Relaxed point defects in Bi14WO24 (P1)

Each is one defect in a periodic cell, named by the atoms that it adds and removes. Nearby atoms may have rearranged, and its site needn't be the most stable one. Unless it was free, the lattice is the bulk crystal's, which may come from another functional.

Sr in place of one Bi atom (Bi27O48SrW2, charge -1), loosely relaxed in r2SCAN:
78
Lattice="-4.4464 4.3533 -8.6187 4.3207 -4.4281 -8.6546 -8.7793 -8.8181 -0.0147" pbc="T T T"
O -1.22 -1.439 -15.926
O -8.378 -6.974 -15.202
O -4.116 -2.475 -15.146
Bi -6.613 -7.913 -14.367
Bi -5.006 -4.29 -14.341
Bi -3.07 -0.747 -14.341
O -7.722 -9.13 -13.052
O -1.826 -1.882 -13.073
O -6.248 -6.269 -12.953
O -6.194 -3.223 -12.961
O -9.061 -4.717 -12.935
O -3.288 -4.695 -12.909
O -1.872 1.149 -12.878
O -4.61 -0.312 -12.802
Bi -5.722 -10.368 -11.621
Bi -2.244 -3.492 -11.56
Bi -0.59 0.048 -11.6
Bi -7.439 -5.24 -11.541
Bi -5.756 -1.587 -11.539
Bi -3.948 -6.969 -11.301
Bi -3.987 1.757 -11.336
O -8.438 -7 -10.764
O -3.99 -2.549 -10.722
O -8.379 -2.438 -10.634
O 0.74 -2.163 -10.359
O -5.015 -8.537 -9.998
O -2.402 -8.001 -10.003
O -5.524 -5.901 -9.99
O -11.644 -5.413 -9.978
O -2.882 -5.336 -10.025
O -5.153 0.331 -9.976
O -2.472 0.686 -9.985
W -8.282 -2.751 -8.874
Bi -13.168 -4.459 -8.652
O 0.346 -4.478 -8.669
W 0.179 -2.696 -8.748
Bi -3.423 -9.414 -8.562
Bi -6.408 -7.439 -8.596
Bi -10.245 -6.548 -8.645
Bi -1.464 -6.422 -8.575
O -8.627 -4.485 -8.582
Bi -4.44 -4.442 -8.621
Bi -3.591 -0.696 -8.585
Bi -6.496 1.476 -8.626
O -1.522 -2.176 -8.521
O -6.617 -2.355 -8.359
O -9.483 -1.739 -8.03
O 1.185 -1.943 -7.483
O -5.059 -8.604 -7.314
O -2.314 -8.034 -7.272
O -5.611 -5.829 -7.335
O -11.633 -5.39 -7.304
O -2.806 -5.196 -7.317
O -5.136 0.348 -7.22
O -2.459 0.708 -7.249
O -8.361 -6.942 -6.535
O -3.981 -2.487 -6.507
Bi -3.983 1.84 -5.911
Bi -7.375 -5.176 -5.774
Bi -5.676 -10.323 -5.701
Sr -3.944 -6.897 -5.68
Bi -2.225 -3.44 -5.738
Bi -5.76 -1.523 -5.683
Bi -0.529 0.093 -5.689
O -6.168 -6.222 -4.389
O -3.246 -4.678 -4.375
O -4.593 -0.293 -4.404
O -1.739 1.215 -4.38
O -7.645 -9.103 -4.311
O -8.981 -4.692 -4.319
O -1.743 -1.791 -4.266
O -6.122 -3.155 -4.243
Bi -6.567 -7.878 -2.975
Bi -4.885 -4.235 -2.923
Bi -2.974 -0.711 -2.935
O -8.349 -7.003 -2.09
O -3.862 -2.509 -2.104
O -1.109 -1.371 -1.339

Sr in place of one Bi atom (Bi27O48SrW2, charge +1), loosely relaxed in r2SCAN:
78
Lattice="-4.4464 4.3533 -8.6187 4.3207 -4.4281 -8.6546 -8.7793 -8.8181 -0.0147" pbc="T T T"
O -1.3 -1.453 -15.945
O -8.514 -6.978 -15.173
O -4.129 -2.512 -15.17
Bi -6.614 -7.932 -14.367
Bi -3.106 -0.791 -14.367
Bi -5.007 -4.326 -14.317
O -7.743 -9.149 -13.075
O -1.839 -1.891 -13.076
O -6.244 -6.266 -12.999
O -9.003 -4.72 -12.965
O -1.824 1.273 -13.026
O -3.331 -4.714 -12.871
O -6.186 -3.256 -12.943
O -4.599 -0.341 -12.744
Bi -5.728 -10.399 -11.706
Bi -2.254 -3.486 -11.572
Bi -0.573 0.12 -11.646
Bi -7.34 -5.231 -11.519
Bi -5.758 -1.611 -11.495
Bi -3.9 -6.977 -11.285
Bi -4.069 1.708 -11.328
O -8.384 -7 -10.772
O -3.965 -2.545 -10.666
O -8.559 -2.546 -10.643
O 0.872 -1.867 -10.079
O -2.355 -8.051 -9.999
O -5.595 -5.922 -10.039
O -11.685 -5.379 -10.031
O -2.934 -5.391 -9.994
O -5.131 0.267 -9.981
O -2.478 0.721 -10.007
O -4.95 -8.51 -9.861
W -8.384 -2.728 -8.869
Bi -10.264 -6.469 -8.681
O 0.241 -4.301 -8.655
Bi -6.478 -7.487 -8.64
Bi -1.464 -6.419 -8.559
Bi -4.477 -4.47 -8.608
Bi -3.52 -0.692 -8.593
Bi -6.514 1.391 -8.607
Bi -3.392 -9.458 -8.54
W 0.4 -2.538 -8.496
O -8.601 -4.459 -8.447
O -6.744 -2.193 -8.417
O -1.173 -1.816 -8.069
O -9.633 -1.753 -8.042
O -5.572 -5.969 -7.383
O -11.705 -5.382 -7.351
O -2.422 -8.01 -7.285
O -2.81 -5.157 -7.323
O -5.057 0.342 -7.267
O -5.21 -8.809 -7.182
O 1.611 -2.169 -7.19
O -2.393 0.745 -7.239
O -8.416 -6.923 -6.601
O -3.996 -2.536 -6.517
Bi -4.014 1.872 -5.913
Bi -7.382 -5.2 -5.828
Bi -0.648 0.135 -5.804
Bi -5.632 -10.257 -5.67
Bi -2.223 -3.456 -5.72
Bi -5.742 -1.546 -5.684
Sr -3.929 -6.858 -5.628
O -7.307 -9.226 -4.733
O -9.085 -4.677 -4.471
O -1.816 1.267 -4.451
O -6.173 -6.218 -4.414
O -3.223 -4.701 -4.351
O -4.603 -0.278 -4.412
O -1.764 -1.752 -4.271
O -6.136 -3.131 -4.214
Bi -6.525 -7.944 -3.099
Bi -4.887 -4.23 -2.914
Bi -3.009 -0.711 -2.93
O -8.404 -7.178 -2.362
O -3.893 -2.482 -2.091
O -1.134 -1.46 -1.338
Bi -0.008 -0.021 -0.078

Sr in place of one Bi atom (Bi27O48SrW2, charge +3), loosely relaxed in r2SCAN:
78
Lattice="-4.4464 4.3533 -8.6187 4.3207 -4.4281 -8.6546 -8.7793 -8.8181 -0.0147" pbc="T T T"
Bi -0.161 -0.114 -17.262
O -1.271 -1.513 -15.926
O -4.389 -5.799 -15.742
O -4.12 -2.573 -15.175
O -8.772 -7.634 -14.751
Sr -6.288 -7.983 -14.56
Bi -3.138 -0.775 -14.348
Bi -5.116 -4.185 -14.242
O -8.465 -8.641 -13.739
O -6.088 -5.853 -13.301
O -3.402 -4.744 -13.151
O -1.854 -1.879 -13.116
O -9.069 -4.802 -13.002
O -6.293 -3.086 -12.94
O -4.655 -0.362 -12.798
O -2.086 1.313 -12.78
Bi -7.364 -5.174 -11.693
Bi -2.252 -3.528 -11.717
Bi -0.657 0.173 -11.671
Bi -5.683 -10.455 -11.564
Bi -5.728 -1.538 -11.413
Bi -3.812 -7.007 -11.349
Bi -3.972 1.798 -11.323
O -8.094 -7.081 -11.036
O -4.07 -2.686 -10.744
O 0.14 -2.551 -10.659
O -2.774 -5.407 -10.116
O -4.983 -8.646 -10.038
O -5.498 -5.925 -10.015
O -11.707 -5.39 -10.009
O -8.934 -2.068 -9.968
O -2.324 0.746 -10.045
O -2.409 -8.064 -9.9
O -5.028 0.27 -9.927
W 0.3 -2.671 -8.88
Bi -4.411 -4.464 -8.757
Bi -3.471 -9.478 -8.687
Bi -6.384 -7.481 -8.7
Bi -6.474 1.371 -8.663
Bi -10.254 -6.474 -8.633
Bi -1.354 -6.46 -8.62
O -6.522 -2.734 -8.564
Bi -3.403 -0.701 -8.516
O -6.924 -10.764 -8.417
O 0.247 -4.407 -8.413
W -8.277 -2.546 -8.401
O -1.071 -1.816 -8.101
O -9.055 -4.085 -7.927
O -4.864 -8.433 -7.373
O -2.871 -5.481 -7.381
O -11.68 -5.426 -7.352
O -5.591 -5.842 -7.315
O -2.358 0.783 -7.26
O -5.014 0.302 -7.22
O -2.113 -8.216 -7.142
O -8.349 -6.96 -6.609
O -3.873 -2.41 -6.62
Bi -4.056 1.895 -5.951
Bi -4.006 -6.8 -5.905
Bi -7.366 -5.26 -5.772
Bi -2.176 -3.437 -5.783
Bi -5.717 -1.569 -5.758
Bi -0.535 0.097 -5.728
Bi -5.883 -10.316 -5.622
O -3.43 -4.679 -4.616
O -6.078 -6.329 -4.467
O -7.546 -9.137 -4.355
O -9.1 -4.795 -4.367
O -4.722 -0.324 -4.365
O -1.793 -1.837 -4.348
O -1.663 1.137 -4.304
O -6.203 -3.067 -4.138
Bi -6.501 -7.911 -2.953
Bi -4.853 -4.267 -3.001
Bi -2.999 -0.76 -2.974
O -8.229 -6.858 -2.101
O -3.814 -2.593 -2.088
O -1.187 -1.393 -1.309

Sr in place of one Bi atom (Bi27O48SrW2, atomic moments summing to 0.9 μB), loosely relaxed in r2SCAN:
78
Lattice="-4.4464 4.3533 -8.6187 4.3207 -4.4281 -8.6546 -8.7793 -8.8181 -0.0147" pbc="T T T"
O -1.247 -1.448 -15.933
O -8.443 -6.985 -15.197
O -4.132 -2.492 -15.158
Bi -6.618 -7.926 -14.364
Bi -3.093 -0.768 -14.355
Bi -5.008 -4.311 -14.325
O -1.844 -1.888 -13.074
O -7.722 -9.132 -13.042
O -6.254 -6.261 -12.979
O -9.045 -4.708 -12.931
O -3.316 -4.707 -12.87
O -6.194 -3.239 -12.95
O -1.86 1.191 -12.936
O -4.618 -0.321 -12.791
Bi -5.713 -10.372 -11.662
Bi -2.247 -3.478 -11.557
Bi -0.583 0.066 -11.613
Bi -7.394 -5.239 -11.522
Bi -5.766 -1.595 -11.528
Bi -3.92 -6.951 -11.29
Bi -4.04 1.735 -11.329
O -8.432 -7 -10.768
O -3.979 -2.535 -10.7
O -8.445 -2.46 -10.629
O 0.855 -2.042 -10.217
O -2.379 -8.015 -9.994
O -5.563 -5.903 -10.02
O -11.665 -5.4 -10.007
O -2.907 -5.357 -10.006
O -5.158 0.312 -9.985
O -2.485 0.691 -10.009
O -4.985 -8.526 -9.938
W -8.31 -2.754 -8.867
Bi -10.258 -6.522 -8.668
Bi -3.416 -9.43 -8.563
Bi -6.44 -7.463 -8.614
Bi -1.467 -6.424 -8.558
O -8.622 -4.491 -8.555
Bi -4.458 -4.454 -8.611
O 0.39 -4.413 -8.618
W 0.263 -2.631 -8.638
Bi -3.569 -0.703 -8.601
Bi -6.512 1.454 -8.621
O -1.436 -2.105 -8.465
O -6.642 -2.335 -8.381
O -9.512 -1.757 -8.006
O -5.583 -5.902 -7.359
O -5.14 -8.708 -7.254
O -2.367 -8.024 -7.274
O -11.659 -5.389 -7.328
O -2.807 -5.183 -7.311
O 1.237 -1.941 -7.293
O -2.438 0.708 -7.253
O -5.117 0.347 -7.245
O -8.373 -6.939 -6.577
O -3.995 -2.518 -6.514
Bi -3.999 1.824 -5.928
Bi -7.377 -5.183 -5.803
Bi -5.662 -10.279 -5.664
Sr -3.94 -6.881 -5.663
Bi -2.223 -3.443 -5.73
Bi -5.753 -1.535 -5.689
Bi -0.556 0.098 -5.748
O -7.477 -9.132 -4.508
O -6.173 -6.211 -4.397
O -9.035 -4.674 -4.414
O -3.234 -4.681 -4.362
O -4.58 -0.284 -4.432
O -1.716 1.217 -4.388
O -1.743 -1.777 -4.26
O -6.127 -3.137 -4.229
Bi -6.535 -7.892 -3.015
Bi -4.884 -4.226 -2.918
Bi -2.984 -0.702 -2.936
O -8.342 -7.035 -2.181
O -3.874 -2.489 -2.103
O -1.123 -1.401 -1.342
Bi -8.746 -8.824 -0.053

Sr in place of one Bi atom (Bi27O48SrW2, charge +2, atomic moments summing to 0.9 μB), loosely relaxed in r2SCAN:
78
Lattice="-4.4464 4.3533 -8.6187 4.3207 -4.4281 -8.6546 -8.7793 -8.8181 -0.0147" pbc="T T T"
O -1.262 -1.484 -15.924
O -4.16 -2.466 -15.189
O -8.734 -7.619 -14.735
Sr -6.252 -7.966 -14.588
Bi -3.139 -0.754 -14.362
Bi -5.101 -4.21 -14.215
O -8.428 -8.614 -13.713
O -6.115 -5.962 -13.155
O -1.874 -1.901 -13.137
O -9.061 -4.794 -13.015
O -3.316 -4.785 -13.018
O -6.343 -3.09 -12.92
O -4.646 -0.346 -12.785
O -2.065 1.351 -12.74
Bi -2.239 -3.507 -11.662
Bi -0.66 0.181 -11.653
Bi -5.664 -10.439 -11.574
Bi -7.382 -5.183 -11.647
Bi -3.81 -6.955 -11.366
Bi -5.759 -1.545 -11.442
Bi -3.974 1.779 -11.322
O -8.175 -7.062 -10.925
O -4.093 -2.689 -10.761
O 0.284 -2.485 -10.678
O -2.795 -5.389 -10.099
O -8.953 -2.186 -10.072
O -4.972 -8.615 -10.02
O -5.512 -5.903 -10.014
O -11.694 -5.413 -10.004
O -2.35 0.702 -10.049
O -2.382 -8.053 -9.942
O -5.043 0.299 -9.901
W 0.342 -2.629 -8.897
Bi -4.429 -4.442 -8.751
Bi -3.445 -9.422 -8.657
Bi -6.389 -7.479 -8.696
Bi -6.484 1.409 -8.655
Bi -10.254 -6.509 -8.63
Bi -1.361 -6.444 -8.586
O -6.521 -2.815 -8.643
Bi -4.452 4.321 -8.612
O 0.27 -4.369 -8.456
W -8.289 -2.696 -8.511
Bi -3.446 -0.696 -8.512
O -6.9 -10.729 -8.364
O -1.062 -1.773 -8.177
O -9.038 -4.251 -8.037
O -4.912 -8.458 -7.338
O -5.576 -5.845 -7.325
O -11.665 -5.427 -7.343
O -2.853 -5.414 -7.35
O -2.221 -8.121 -7.208
O -8.78 -1.572 -7.201
O -5.049 0.321 -7.202
O -2.397 0.767 -7.247
O -8.35 -6.968 -6.605
O -3.899 -2.407 -6.595
Bi -3.967 -6.821 -5.913
Bi -4.067 1.903 -5.94
Bi -7.351 -5.27 -5.777
Bi -2.189 -3.427 -5.787
Bi -5.746 -1.541 -5.726
Bi -0.547 0.09 -5.724
Bi -5.869 -10.315 -5.631
O -3.395 -4.673 -4.587
O -6.078 -6.324 -4.46
O -7.554 -9.144 -4.387
O -9.083 -4.795 -4.392
O -4.704 -0.31 -4.357
O -1.783 -1.813 -4.348
O -1.668 1.147 -4.304
O -6.188 -3.073 -4.148
Bi -6.504 -7.926 -2.978
Bi -4.851 -4.258 -2.986
Bi -2.987 -0.743 -2.968
O -8.243 -6.903 -2.122
O -3.79 -2.589 -2.095
O -1.185 -1.365 -1.306
